Relaxed surfaces of NaSn2P2 (R-3m)

Miller indices refer to the conventional cell with roughly a = 3.9 Å, c = 27.7 Å. A slab's termination, or an adsorbate's site, needn't be the most stable one. Unless it was free, the lattice is the bulk crystal's, which may come from another functional.

A (0001) slab (2 Na, 4 P and 4 Sn atoms), relaxed in r2SCAN:
10
Lattice="3.908 0 0 -1.954 3.3844 0 0 0 30.4869" pbc="T T F"
Sn 0 0 7.492
P 1.954 1.128 8.768
Na 0 2.256 10.696
P 0 0 12.711
Sn 1.954 1.128 13.985
Sn 0 2.256 16.502
P 0 0 17.776
Na 1.954 1.128 19.791
P 0 2.256 21.719
Sn 0 0 22.995

A (0001) slab (4 Na, 8 P and 8 Sn atoms), relaxed in r2SCAN:
20
Lattice="3.908 0 0 0 6.7689 0 0 0 33.0115" pbc="T T F"
Na 0 0.2 7.832
P 1.954 1.318 9.436
P 0 4.697 9.407
Sn 0 2.476 10.692
Sn 1.954 5.81 10.701
Sn 1.954 3.377 13.23
Sn 0 6.756 13.213
P 1.954 1.123 14.496
P 0 4.511 14.503
Na 0 2.252 16.502
Na 1.954 5.645 16.51
P 0 0.005 18.515
P 1.954 3.386 18.509
Sn 1.954 1.141 19.799
Sn 0 4.52 19.781
Sn 0 2.087 22.311
Sn 1.954 5.421 22.319
P 1.954 3.2 23.605
P 0 6.579 23.576
Na 1.954 0.928 25.18

A (01-15) slab (5 Na, 10 P and 10 Sn atoms), relaxed in r2SCAN:
25
Lattice="3.908 0 0 1.954 10.7028 0 0 0 26.6968" pbc="T T F"
P 3.908 1.465 7.386
Na 1.954 3.704 7.522
P 3.908 6.02 7.829
Sn 1.954 7.729 7.858
Sn 3.908 10.674 7.858
Na 3.908 1.821 10.366
Sn 3.908 5.698 10.402
P 3.908 10.291 10.438
P 1.954 4.026 10.641
Sn 1.954 8.64 10.666
Sn 1.954 3.967 13.233
P 1.954 8.413 13.214
Na 1.954 0.001 13.348
P 3.908 2.291 13.482
Sn 3.908 6.737 13.464
Sn 3.908 2.064 16.031
P 3.908 6.678 16.056
P 1.954 0.413 16.259
Sn 1.954 5.006 16.295
Na 1.954 8.883 16.331
Sn 1.954 0.029 18.838
Sn 3.908 2.975 18.839
P 1.954 4.684 18.868
Na 3.908 7 19.175
P 1.954 9.239 19.31

A (01-12) slab (10 Na, 20 P and 20 Sn atoms), relaxed in r2SCAN with the first 24 atoms held:
50
Lattice="7.816 0 0 0 9.3714 0 0 0 31.2444" pbc="T T F"
P 1.954 0.59 11.969
P 5.862 0.59 11.969
Na 0 7.742 12.581
Na 3.908 7.742 12.581
P 1.954 5.522 13.193
P 5.862 5.522 13.193
Sn 0 4.01 13.98
Sn 3.908 4.01 13.98
Sn 1.954 1.288 14.467
Sn 5.862 1.288 14.467
P 0 9.146 15.254
P 3.908 9.146 15.254
Na 1.954 6.927 15.866
Na 5.862 6.927 15.866
P 0 4.707 16.478
P 3.908 4.707 16.478
Sn 1.954 3.195 17.265
Sn 5.862 3.195 17.265
Sn 0 0.473 17.752
Sn 3.908 0.473 17.752
P 1.954 8.331 18.539
P 5.862 8.331 18.539
Na 0 6.112 19.151
Na 3.908 6.112 19.151
Sn 0.005 5.379 7.304
Sn 1.844 3.224 8.412
Sn 5.974 3.228 8.406
P 3.911 1.712 8.594
P 7.814 1.475 8.788
Na 1.994 8.672 9.289
Na 5.822 8.67 9.288
P 0.001 6.418 9.686
P 3.909 6.544 9.824
Sn 2.029 5.094 10.661
Sn 5.789 5.093 10.661
Sn -0.001 2.119 11.315
Sn 3.908 2.159 11.252
P 5.898 3.828 19.77
P 1.98 3.886 19.851
Sn 3.923 2.215 20.308
Sn 0.067 2.243 20.382
Sn 2.1 8.944 21.048
Sn 5.795 8.706 21.084
P 3.887 7.325 21.9
P 0.061 7.777 22.2
Na 1.825 5.435 22.281
Na 5.92 5.261 22.373
P 5.39 1.442 22.674
P 7.282 2.515 22.89
Sn 7.279 0.204 24.162

A (0 1 -1 11) slab (6 Na, 12 P and 12 Sn atoms), relaxed in r2SCAN:
30
Lattice="3.908 0 0 1.954 15.3861 0 0 0 27.4562" pbc="T T F"
P 1.954 5.374 7.475
Sn 3.908 3.98 7.997
Na 3.908 7.422 8.775
Sn 1.954 0.601 9.159
P 1.954 9.378 9.718
P 3.908 2.3 9.786
Sn 3.908 10.898 10.43
Na 1.954 4.422 10.869
Sn 1.954 13.432 11.357
P 3.908 6.521 11.694
P 3.908 15.12 11.657
Sn 1.954 8.219 12.102
Na 3.908 1.677 12.815
Sn 3.908 10.711 13.431
P 1.954 3.743 13.715
P 1.954 12.388 13.741
Sn 3.908 5.421 14.025
Na 3.908 14.454 14.641
Sn 1.954 7.913 15.354
P 3.908 1.011 15.8
P 3.908 9.611 15.763
Sn 1.954 2.7 16.099
Na 1.954 11.71 16.587
Sn 3.908 5.233 17.026
P 1.954 6.753 17.738
P 3.908 13.831 17.67
Sn 3.908 0.145 18.297
Na 3.908 8.71 18.682
Sn 3.908 12.151 19.459
P 1.954 10.758 19.981
